Relaxed surfaces of AlOF (Pmn21)

Miller indices refer to the conventional cell with roughly a = 2.9 Å, b = 4.4 Å, c = 4.4 Å. A slab's termination, or an adsorbate's site, needn't be the most stable one. Unless it was free, the lattice is the bulk crystal's, which may come from another functional.

A (010) slab (8 Al, 8 F and 8 O atoms), relaxed in r2SCAN:
24
Lattice="2.8589 0 0 0 4.482 0 0 0 30.9806" pbc="T T F"
F 1.429 3.844 6.916
Al 0 4.451 8.022
O 1.429 0.947 8.59
O 0 3.142 9.198
Al 1.429 2.26 9.79
F 0 1.34 10.852
F 1.429 3.587 11.35
Al 0 0.009 12.416
O 1.429 0.871 13.04
O 0 3.11 13.554
Al 1.429 2.251 14.179
F 0 1.35 15.254
F 1.429 3.591 15.727
Al 0 0.01 16.802
O 1.429 0.869 17.427
O 0 3.112 17.94
Al 1.429 2.25 18.564
F 0 1.346 19.631
F 1.429 3.581 20.128
Al 0 0.019 21.191
O 1.429 0.901 21.782
O 0 3.188 22.391
Al 1.429 2.21 22.958
F 0 1.603 24.065
